Relaxed point defects in CoSi (P213)

Each is one defect in a periodic cell, named by the atoms that it adds and removes. Nearby atoms may have rearranged, and its site needn't be the most stable one. Unless it was free, the lattice is the bulk crystal's, which may come from another functional.

Pt in place of one Si atom (Co36PtSi35, net moment 4.2 μB), relaxed in r2SCAN:
72
Lattice="0 -4.383 -8.766 -8.766 0 4.383 -4.383 8.766 0" pbc="T T T"
Si -2.62 -2.626 -6.99
Co -4.861 2.623 -7.025
Si -4.774 -4.011 -6.176
Si -4.728 4.814 -6.216
Co -7.039 -0.488 -6.081
Co -2.681 -0.466 -6.1
Si -4.817 0.414 -6.147
Co -7.024 3.92 -6.107
Co -6.045 -2.66 -4.985
Co -1.704 -2.652 -4.877
Si -3.961 -1.783 -4.788
Co -10.503 1.736 -4.837
Co -6.14 1.707 -4.816
Si -8.364 2.606 -4.783
Si -4.024 2.585 -4.785
Si -8.335 -1.835 -4.726
Co -8.427 -4.053 -4.047
Si -10.566 -0.4 -4.019
Si -1.757 -0.426 -3.972
Si -6.162 3.975 -3.98
Si -6.184 -0.477 -3.905
Co -8.317 0.466 -3.915
Co -3.881 0.469 -3.932
Si -10.597 4.04 -3.95
Co -8.3 4.848 -3.93
Co -3.923 4.833 -3.934
Co -9.371 -1.659 -2.662
Co -4.824 7.007 -2.694
Pt -6.991 -2.601 -2.607
Co -4.669 -1.669 -2.631
Si -11.381 1.768 -2.629
Si -6.993 1.817 -2.598
Si -2.598 1.787 -2.595
Co -9.259 2.685 -2.647
Co -4.843 2.653 -2.647
Si -6.955 6.162 -2.609
Si -9.164 0.423 -1.78
Si -4.777 0.44 -1.774
Si -4.801 4.79 -1.795
Si -9.242 4.864 -1.796
Co -2.638 -0.441 -1.737
Co -6.999 -0.279 -1.678
Co -11.426 3.785 -1.662
Co -7.064 3.945 -1.747
Co -2.657 3.924 -1.746
Si -8.283 -1.796 -0.485
Co -10.494 1.707 -0.486
Co -1.747 1.731 -0.471
Co -6.115 6.094 -0.458
Co -6.11 1.763 -0.432
Si -8.361 2.627 -0.409
Si -3.967 2.602 -0.419
Si -8.326 6.984 -0.394
Si -3.991 6.966 -0.435
Co -10.437 6.14 -0.291
Si -6.153 -0.395 0.432
Si -10.537 3.975 0.428
Si -6.184 3.974 0.401
Si -6.175 8.333 0.402
Co -8.318 0.476 0.454
Co -3.918 0.463 0.461
Co -8.299 4.839 0.489
Co -3.934 4.824 0.471
Co -9.229 2.649 1.732
Co -4.843 2.684 1.717
Si -7.003 1.782 1.758
Si -11.367 6.161 1.797
Si -6.983 6.154 1.801
Co -9.195 7.024 1.757
Si -9.189 0.387 2.579
Si -9.175 4.784 2.619
Co -11.408 8.297 2.634
